Relaxed structures: P63/mmc Tc(10-10) on Pnma FeB(001)

4 cells of Tc(10-10) on 3 of FeB(001), with [1-210] along [100]; the film is strained by +0.2% and −0.1% in the plane and +0.2% along its normal. The learned potential PET-MAD placed the film on the substrate, for up to three pairs of terminations. DFT then relaxed up to 6 Å on each side of the interface, with the rest of the substrate held and the rest of the film rigid, and the same atoms of each slab alone.

The interface (B36Fe36Tc40), relaxed in r2SCAN+rVV10:
112
Lattice="0 5.4772 0 -8.7472 0 0 0 0 35.84" pbc="T T F"
Fe -6.56 3.719 6.518
Fe -3.645 3.719 6.518
Fe -0.729 3.719 6.518
B -8.018 5.282 6.535
B -5.103 5.282 6.535
B -2.187 5.282 6.535
B -6.56 0.195 7.467
B -3.645 0.195 7.467
B -0.729 0.195 7.467
Fe -8.018 1.758 7.485
Fe -5.103 1.758 7.485
Fe -2.187 1.758 7.485
B -6.56 2.934 8.569
B -3.645 2.934 8.569
B -0.729 2.934 8.569
Fe -8.018 4.497 8.551
Fe -5.103 4.497 8.551
Fe -2.187 4.497 8.551
Fe -6.56 0.98 9.519
Fe -3.645 0.98 9.519
Fe -0.729 0.98 9.519
B -8.018 2.543 9.501
B -5.103 2.543 9.501
B -2.187 2.543 9.501
Fe -6.56 3.719 10.585
Fe -3.645 3.719 10.585
Fe -0.729 3.719 10.585
B -8.018 5.282 10.603
B -5.103 5.282 10.603
B -2.187 5.282 10.603
B -6.56 0.195 11.535
B -3.645 0.195 11.535
B -0.729 0.195 11.535
Fe -8.018 1.758 11.553
Fe -5.103 1.758 11.553
Fe -2.187 1.758 11.553
B -6.56 2.934 12.637
B -3.645 2.934 12.637
B -0.729 2.934 12.637
Fe -8.018 4.497 12.619
Fe -5.103 4.497 12.619
Fe -2.187 4.497 12.619
Fe -6.561 1.003 13.587
Fe -3.638 0.996 13.594
Fe -0.736 0.996 13.594
B -8.02 2.554 13.567
B -5.101 2.554 13.567
B -2.187 2.559 13.563
Fe -6.561 3.706 14.656
Fe -3.645 3.711 14.663
Fe -0.729 3.711 14.663
B -8.018 5.281 14.652
B -5.103 5.281 14.652
B -2.187 5.296 14.677
B -6.561 0.203 15.562
B -3.654 0.185 15.583
B -0.72 0.185 15.584
Fe -8.032 1.775 15.626
Fe -5.089 1.775 15.626
Fe -2.187 1.834 15.625
B -6.561 2.926 16.71
Fe -7.966 4.499 16.691
Fe -5.155 4.499 16.691
Fe -2.187 4.548 16.709
B -3.658 2.982 16.805
B -0.717 2.982 16.805
Fe -3.483 1.003 17.531
Fe -0.89 1.003 17.531
Fe -6.561 0.908 17.575
B -7.952 2.454 17.694
B -5.17 2.454 17.694
B -2.187 2.751 17.797
Tc -4.035 3.792 18.922
Tc -0.341 3.791 18.922
Tc -8.455 0.979 19.495
Tc -4.668 0.98 19.494
Tc -6.562 2.586 19.789
Tc -6.561 4.941 19.897
Tc -2.188 5.204 19.91
Tc -2.188 2.211 19.957
Tc -4.338 2.458 21.516
Tc -0.04 2.458 21.517
Tc -4.354 5.123 21.591
Tc -0.024 5.123 21.591
Tc -6.562 1.061 22.204
Tc -2.188 3.778 22.213
Tc -6.561 3.775 22.349
Tc -2.188 1.031 22.365
Tc -8.69 1.051 23.868
Tc -4.436 1.051 23.867
Tc -4.345 3.782 23.913
Tc -0.035 3.782 23.913
Tc -6.561 2.414 24.643
Tc -2.188 2.414 24.643
Tc -6.561 5.152 24.643
Tc -2.188 5.152 24.643
Tc -4.38 2.411 26.258
Tc -0.006 2.411 26.258
Tc -4.38 5.149 26.258
Tc -0.006 5.149 26.258
Tc -6.558 1.043 27.054
Tc -2.184 1.043 27.054
Tc -6.558 3.782 27.054
Tc -2.184 3.782 27.054
Tc -4.377 1.043 28.601
Tc -0.003 1.043 28.601
Tc -4.377 3.781 28.601
Tc -0.003 3.781 28.601
Tc -6.563 2.407 29.273
Tc -2.19 2.407 29.273
Tc -6.563 5.145 29.273
Tc -2.19 5.145 29.273

The strained slab of P63/mmc Tc(10-10) alone (Tc40), relaxed in r2SCAN+rVV10:
40
Lattice="0 5.4772 0 -8.7472 0 0 0 0 23.04" pbc="T T F"
Tc -4.381 1.078 6.554
Tc -0.007 1.078 6.554
Tc -4.381 3.817 6.554
Tc -0.007 3.817 6.554
Tc -6.567 2.449 7.21
Tc -2.193 2.449 7.21
Tc -6.567 5.188 7.21
Tc -2.193 5.188 7.21
Tc -4.381 2.448 8.779
Tc -0.007 2.448 8.779
Tc -4.381 5.186 8.779
Tc -0.007 5.186 8.779
Tc -6.567 1.079 9.514
Tc -2.193 1.079 9.514
Tc -6.567 3.818 9.514
Tc -2.193 3.818 9.514
Tc -4.382 1.078 11.149
Tc -0.008 1.078 11.149
Tc -4.382 3.816 11.149
Tc -0.008 3.816 11.149
Tc -6.566 2.448 11.903
Tc -2.192 2.448 11.903
Tc -6.566 5.187 11.903
Tc -2.192 5.187 11.903
Tc -4.385 2.446 13.518
Tc -0.011 2.446 13.518
Tc -4.385 5.184 13.518
Tc -0.011 5.184 13.518
Tc -6.562 1.078 14.314
Tc -2.189 1.078 14.314
Tc -6.562 3.816 14.314
Tc -2.189 3.816 14.314
Tc -4.382 1.077 15.861
Tc -0.008 1.077 15.861
Tc -4.382 3.816 15.861
Tc -0.008 3.816 15.861
Tc -6.568 2.442 16.533
Tc -2.195 2.442 16.533
Tc -6.568 5.18 16.533
Tc -2.195 5.18 16.533

The interface (B36Fe36Tc40), relaxed in r2SCAN+rVV10:
112
Lattice="0 5.4772 0 -8.7472 0 0 0 0 36" pbc="T T F"
B -8.018 2.543 6.546
B -5.103 2.543 6.546
B -2.187 2.543 6.546
Fe -6.56 0.98 6.564
Fe -3.645 0.98 6.564
Fe -0.729 0.98 6.564
Fe -6.56 3.719 7.63
Fe -3.645 3.719 7.63
Fe -0.729 3.719 7.63
B -8.018 5.282 7.648
B -5.103 5.282 7.648
B -2.187 5.282 7.648
B -6.56 0.195 8.58
B -3.645 0.195 8.58
B -0.729 0.195 8.58
Fe -8.018 1.758 8.598
Fe -5.103 1.758 8.598
Fe -2.187 1.758 8.598
B -6.56 2.934 9.682
B -3.645 2.934 9.682
B -0.729 2.934 9.682
Fe -8.018 4.497 9.664
Fe -5.103 4.497 9.664
Fe -2.187 4.497 9.664
Fe -6.56 0.98 10.631
Fe -3.645 0.98 10.631
Fe -0.729 0.98 10.631
B -8.018 2.543 10.613
B -5.103 2.543 10.613
B -2.187 2.543 10.613
Fe -6.56 3.719 11.697
Fe -3.645 3.719 11.697
Fe -0.729 3.719 11.697
B -8.018 5.282 11.715
B -5.103 5.282 11.715
B -2.187 5.282 11.715
B -6.56 0.195 12.647
B -3.645 0.195 12.647
B -0.729 0.195 12.647
Fe -8.018 1.758 12.665
Fe -5.103 1.758 12.665
Fe -2.187 1.758 12.665
B -6.559 2.95 13.734
B -3.654 2.95 13.732
B -0.733 2.957 13.711
Fe -8.01 4.515 13.716
Fe -5.106 4.521 13.744
Fe -2.202 4.515 13.716
Fe -6.544 1.023 14.725
Fe -3.673 1.024 14.726
Fe -0.735 1.045 14.667
B -8.021 2.575 14.659
B -5.108 2.575 14.683
B -2.196 2.575 14.659
Fe -0.738 3.713 15.703
B -8.018 5.371 15.676
B -2.205 5.374 15.676
Fe -6.561 3.712 15.764
Fe -3.659 3.713 15.762
B -5.112 5.325 15.834
B -0.739 0.286 16.601
B -6.606 0.232 16.773
B -3.623 0.237 16.769
Fe -8.1 1.885 16.799
Fe -2.12 1.887 16.805
Fe -5.119 1.782 16.85
Fe -8.14 4.583 17.535
Fe -2.092 4.589 17.536
B -3.708 2.868 17.842
Fe -5.11 4.44 17.8
B -6.529 2.872 17.854
B -0.751 3.205 18.208
Tc -6.981 0.835 18.996
Tc -3.278 0.842 18.991
Tc -7.519 3.534 19.559
Tc -2.756 3.55 19.557
Tc -5.133 2.437 19.912
Tc -0.758 5.131 19.903
Tc -0.766 2.039 20.059
Tc -5.137 5.024 20.232
Tc -7.355 5.076 21.635
Tc -2.925 5.082 21.633
Tc -7.264 2.251 21.709
Tc -3.017 2.254 21.706
Tc -0.767 3.62 22.318
Tc -5.14 0.919 22.401
Tc -0.766 0.868 22.488
Tc -5.139 3.632 22.458
Tc -7.295 0.915 24.034
Tc -2.992 0.916 24.034
Tc -7.381 3.661 23.985
Tc -2.905 3.662 23.986
Tc -5.141 2.287 24.771
Tc -0.767 2.287 24.771
Tc -5.141 5.026 24.771
Tc -0.767 5.026 24.771
Tc -7.333 2.284 26.386
Tc -2.96 2.284 26.386
Tc -7.333 5.023 26.386
Tc -2.96 5.023 26.386
Tc -5.137 0.917 27.182
Tc -0.763 0.917 27.182
Tc -5.137 3.655 27.182
Tc -0.763 3.655 27.182
Tc -7.33 0.916 28.729
Tc -2.957 0.916 28.729
Tc -7.33 3.655 28.729
Tc -2.957 3.655 28.729
Tc -5.143 2.281 29.401
Tc -0.769 2.281 29.401
Tc -5.143 5.019 29.401
Tc -0.769 5.019 29.401
